Relaxed point defects in Sn3GeTe4 (R3m)

Each is one defect in a periodic cell, named by the atoms that it adds and removes. Nearby atoms may have rearranged, and its site needn't be the most stable one. Unless it was free, the lattice is the bulk crystal's, which may come from another functional.

One interstitial Co atom (CoGe6Sn18Te24, charge +3, atomic moments summing to 1.8 μB), relaxed in r2SCAN+rVV10:
49
Lattice="0 -10.1835 -3.7037 0 0 11.111 -13.2288 -2.5459 -3.7037" pbc="T T T"
Te -10.929 -8.77 -5.079
Sn -11.206 -11.393 -3.77
Sn -6.863 -11.43 -3.835
Ge -13.131 -7.542 -3.773
Sn -8.708 -7.441 -3.641
Te -4.646 -10.469 -1.952
Te -9.121 -10.416 -1.925
Te -9.057 -2.857 -1.918
Te -4.666 -2.79 -1.854
Te -1.908 -6.362 -1.443
Te -10.79 -6.231 -1.321
Te -6.58 -6.202 -1.342
Sn -2.155 -1.303 -0.184
Sn -2.309 -8.991 -0.116
Sn -11.188 -8.89 -0.089
Sn -6.83 -8.86 -0.073
Ge -13.127 -12.535 -0.044
Sn -4.214 -5.175 -0.019
Ge -8.768 -4.883 -0.048
Sn -13.057 -4.886 0.16
Co -4.019 -2.737 0.972
Te -4.633 -7.928 1.719
Te -0.194 -0.321 1.731
Te -9.017 -7.946 1.825
Te -0.212 -7.941 1.823
Te -10.706 -11.376 2.294
Te -6.513 -11.325 2.328
Te -6.248 -3.671 2.296
Te -2.001 -3.719 2.314
Te -10.948 -3.649 2.384
Ge -8.674 -10.046 3.616
Sn -11.123 -6.32 3.57
Sn -6.683 -6.341 3.552
Sn -2.401 -6.331 3.624
Ge -4.232 -2.336 3.585
Sn -13.065 -10.071 3.766
Sn -4.279 -10.03 3.837
Sn -8.662 -2.333 3.797
Te -9.004 -5.328 5.418
Te -4.617 -5.416 5.534
Te -0.285 -5.368 5.477
Te -6.416 -8.791 6
Te -2.164 -8.832 6.04
Te -1.943 -1.146 6.111
Sn -11.1 -3.842 7.234
Ge -4.356 -7.52 7.327
Sn -6.8 -3.761 7.336
Sn -2.366 -3.808 7.32
Te -0.178 -2.885 9.233

One interstitial Co atom (CoGe6Sn18Te24, charge +1, atomic moments summing to 1.9 μB), loosely relaxed in r2SCAN+rVV10:
49
Lattice="0 -10.1835 -3.7037 0 0 11.111 -13.2288 -2.5459 -3.7037" pbc="T T T"
Te -10.94 -8.743 -5.113
Sn -6.804 -11.343 -3.855
Sn -11.152 -11.361 -3.791
Ge -13.162 -7.519 -3.788
Sn -8.759 -7.393 -3.659
Te -9.054 -10.387 -1.962
Te -4.613 -10.449 -2.007
Te -9 -2.883 -1.895
Te -4.627 -2.816 -1.82
Te -1.939 -6.345 -1.406
Te -6.621 -6.265 -1.35
Te -10.862 -6.245 -1.323
Ge -13.204 -12.602 -0.081
Sn -2.274 -8.997 -0.103
Sn -11.149 -8.899 -0.051
Ge -8.807 -4.951 -0.051
Sn -2.129 -1.281 -0.144
Sn -6.764 -8.945 -0.047
Sn -4.302 -5.24 0.027
Sn -13.127 -4.886 0.158
Co -4 -2.819 1.013
Te -4.572 -7.955 1.721
Te -0.132 -0.291 1.724
Te -8.958 -7.958 1.826
Te -0.18 -7.97 1.799
Te -6.403 -3.66 2.208
Te -10.781 -11.367 2.315
Te -1.949 -3.807 2.278
Te -10.975 -3.632 2.334
Te -6.576 -11.325 2.406
Ge -4.324 -2.41 3.478
Ge -8.755 -10.06 3.649
Sn -11.067 -6.315 3.589
Sn -6.643 -6.323 3.568
Sn -2.325 -6.378 3.658
Sn -13.118 -10.037 3.785
Sn -8.751 -2.309 3.781
Sn -4.354 -10.048 3.865
Te -8.929 -5.275 5.384
Te -0.214 -5.352 5.484
Te -4.532 -5.337 5.49
Te -6.436 -8.697 6.002
Te -2.161 -8.778 6.052
Te -2.039 -1.166 6.08
Ge -4.367 -7.451 7.294
Sn -11.083 -3.826 7.288
Sn -6.735 -3.779 7.395
Sn -2.323 -3.81 7.384
Te -0.123 -2.863 9.212

One interstitial Co atom (CoGe6Sn18Te24, charge -1), relaxed in r2SCAN+rVV10:
49
Lattice="0 -10.1835 -3.7037 0 0 11.111 -13.2288 -2.5459 -3.7037" pbc="T T T"
Te -11.05 -8.865 -4.984
Ge -13.223 -7.492 -3.85
Sn -11.084 -11.563 -3.725
Ge -4.321 -7.671 -3.586
Sn -8.842 -7.774 -3.359
Te -8.965 -2.703 -2.287
Te -9.013 -10.642 -1.909
Te -4.573 -10.632 -1.867
Te -6.514 -5.875 -1.654
Te -10.834 -6.077 -1.511
Te -2.045 -6.184 -1.45
Ge -8.721 -4.738 -0.358
Sn -6.712 -8.652 -0.322
Sn -11.161 -8.881 -0.184
Sn -2.313 -8.877 -0.172
Sn -2.328 -1.381 -0.073
Ge -13.034 -12.481 -0.021
Sn -4.367 -4.963 0.153
Sn -13.046 -4.79 0.164
Sn -6.764 -1.589 0.19
Te -9.026 -7.61 1.399
Te -4.61 -7.64 1.453
Te -0.209 -0.31 1.629
Te -0.122 -7.98 1.668
Te -6.559 -10.714 2.202
Te -10.674 -11.071 2.308
Te -10.79 -3.654 2.604
Te -2.071 -3.6 2.561
Te -6.176 -3.859 2.725
Ge -8.688 -9.471 3.44
Sn -11.168 -6.374 3.549
Sn -2.361 -6.409 3.583
Sn -13.069 -10.014 3.823
Sn -6.852 -7.078 3.826
Ge -4.23 -2.338 3.818
Sn -4.344 -10.01 4.021
Sn -8.428 -2.687 4.205
Co -6.917 -4.808 4.944
Te -0.218 -5.447 5.34
Te -4.626 -5.753 5.528
Te -9.121 -5.722 5.562
Te -2.089 -8.825 6.136
Te -1.886 -0.957 6.093
Te -6.376 -9.081 6.354
Sn -6.739 -3.399 6.952
Sn -11.135 -3.716 7.117
Sn -2.356 -3.717 7.091
Te -4.637 -2.644 8.746
Te -0.23 -2.921 9.042

One interstitial Co atom (CoGe6Sn18Te24, atomic moments summing to 1.1 μB), loosely relaxed in r2SCAN+rVV10:
49
Lattice="0 -10.1835 -3.7037 0 0 11.111 -13.2288 -2.5459 -3.7037" pbc="T T T"
Te -11.043 -8.855 -4.976
Ge -13.22 -7.486 -3.842
Sn -11.079 -11.559 -3.719
Ge -4.294 -7.659 -3.612
Sn -8.827 -7.75 -3.376
Te -8.973 -2.72 -2.254
Te -8.999 -10.627 -1.914
Te -4.579 -10.619 -1.868
Te -6.5 -5.901 -1.628
Te -10.833 -6.087 -1.507
Te -2.045 -6.188 -1.432
Sn -6.708 -8.645 -0.327
Ge -8.72 -4.771 -0.333
Sn -11.164 -8.867 -0.195
Sn -2.299 -8.889 -0.174
Sn -2.321 -1.371 -0.068
Ge -13.039 -12.48 -0.032
Sn -4.348 -4.98 0.16
Sn -13.067 -4.802 0.154
Sn -6.751 -1.564 0.162
Te -9.019 -7.632 1.425
Te -4.596 -7.685 1.476
Te -0.214 -0.296 1.644
Te -0.112 -7.981 1.659
Te -6.541 -10.72 2.234
Te -10.683 -11.073 2.313
Te -2.1 -3.592 2.535
Te -10.799 -3.647 2.571
Te -6.227 -3.853 2.726
Ge -8.706 -9.499 3.464
Sn -11.201 -6.379 3.503
Sn -2.333 -6.408 3.532
Sn -13.077 -9.996 3.824
Sn -6.811 -7.116 3.763
Ge -4.253 -2.335 3.812
Sn -4.293 -10.035 4.035
Sn -8.493 -2.633 4.183
Co -6.908 -4.878 5.022
Te -0.222 -5.45 5.327
Te -4.555 -5.757 5.502
Te -9.203 -5.689 5.532
Te -2.069 -8.83 6.125
Te -1.887 -0.963 6.086
Te -6.367 -9.055 6.337
Sn -6.767 -3.302 6.984
Sn -11.157 -3.71 7.13
Sn -2.348 -3.724 7.116
Te -4.643 -2.672 8.783
Te -0.226 -2.909 9.054

One interstitial Co atom (CoGe6Sn18Te24, charge +2, atomic moments summing to 1.1 μB), loosely relaxed in r2SCAN+rVV10:
49
Lattice="0 -10.1835 -3.7037 0 0 11.111 -13.2288 -2.5459 -3.7037" pbc="T T T"
Te -10.946 -8.738 -5.095
Sn -11.186 -11.366 -3.777
Sn -6.841 -11.365 -3.839
Ge -13.146 -7.513 -3.775
Sn -8.739 -7.408 -3.649
Te -4.656 -10.465 -1.979
Te -9.101 -10.384 -1.946
Te -9.021 -2.858 -1.892
Te -4.632 -2.763 -1.791
Te -1.903 -6.345 -1.432
Te -6.569 -6.212 -1.353
Te -10.812 -6.232 -1.311
Sn -2.115 -1.314 -0.167
Ge -13.196 -12.598 -0.07
Sn -2.296 -8.988 -0.102
Sn -11.17 -8.89 -0.064
Sn -6.786 -8.884 -0.073
Sn -4.226 -5.205 0.007
Ge -8.77 -4.903 -0.046
Sn -13.093 -4.9 0.171
Co -3.964 -2.772 0.967
Te -4.608 -7.93 1.727
Te -0.174 -0.319 1.745
Te -0.199 -7.96 1.825
Te -8.977 -7.94 1.84
Te -6.323 -3.683 2.208
Te -10.739 -11.386 2.272
Te -6.557 -11.327 2.339
Te -1.971 -3.775 2.288
Te -10.972 -3.638 2.346
Ge -4.284 -2.392 3.5
Ge -8.717 -10.065 3.619
Sn -2.366 -6.359 3.65
Sn -11.074 -6.31 3.581
Sn -6.659 -6.319 3.559
Sn -13.097 -10.084 3.762
Sn -8.7 -2.338 3.757
Sn -4.323 -10.053 3.852
Te -8.96 -5.287 5.424
Te -4.577 -5.38 5.541
Te -0.254 -5.363 5.504
Te -2.186 -8.849 6.047
Te -6.451 -8.739 5.982
Te -2.024 -1.175 6.074
Ge -4.387 -7.515 7.316
Sn -11.084 -3.834 7.274
Sn -6.77 -3.764 7.382
Sn -2.357 -3.807 7.373
Te -0.133 -2.852 9.228

One interstitial Co atom (CoGe6Sn18Te24, charge +4, atomic moments summing to 2.5 μB), relaxed in r2SCAN+rVV10:
49
Lattice="0 -10.1835 -3.7037 0 0 11.111 -13.2288 -2.5459 -3.7037" pbc="T T T"
Te -10.976 -8.785 -5.115
Sn -11.184 -11.377 -3.756
Sn -6.846 -11.419 -3.843
Ge -13.14 -7.541 -3.81
Sn -8.718 -7.468 -3.68
Te -4.623 -10.473 -1.928
Te -9.106 -10.358 -1.854
Te -9.042 -2.837 -1.88
Te -4.671 -2.745 -1.78
Te -1.896 -6.381 -1.504
Te -10.807 -6.25 -1.363
Te -6.631 -6.198 -1.334
Sn -2.148 -1.271 -0.173
Ge -13.165 -12.561 -0.063
Sn -2.282 -8.99 -0.123
Sn -11.178 -8.889 -0.087
Sn -4.211 -5.194 -0.073
Ge -8.805 -4.889 -0.053
Sn -6.781 -8.848 -0.047
Sn -13.055 -4.928 0.139
Co -4.003 -2.761 0.94
Te -4.566 -7.886 1.821
Te -0.201 -0.306 1.78
Te -8.951 -7.927 1.872
Te -0.185 -7.913 1.861
Te -10.704 -11.401 2.242
Te -6.243 -3.693 2.239
Te -6.542 -11.34 2.314
Te -2.022 -3.755 2.295
Te -10.998 -3.631 2.36
Sn -6.658 -6.334 3.549
Ge -8.677 -10.069 3.606
Sn -2.389 -6.35 3.643
Sn -11.115 -6.293 3.578
Ge -4.255 -2.371 3.575
Sn -13.072 -10.075 3.737
Sn -4.279 -10.086 3.836
Sn -8.665 -2.351 3.763
Te -8.979 -5.305 5.471
Te -4.586 -5.389 5.582
Te -0.271 -5.31 5.571
Te -6.449 -8.81 5.941
Te -2.236 -8.818 6.021
Te -1.977 -1.162 6.045
Sn -11.095 -3.836 7.247
Ge -4.407 -7.541 7.317
Sn -2.357 -3.796 7.321
Sn -6.809 -3.772 7.353
Te -0.137 -2.858 9.243
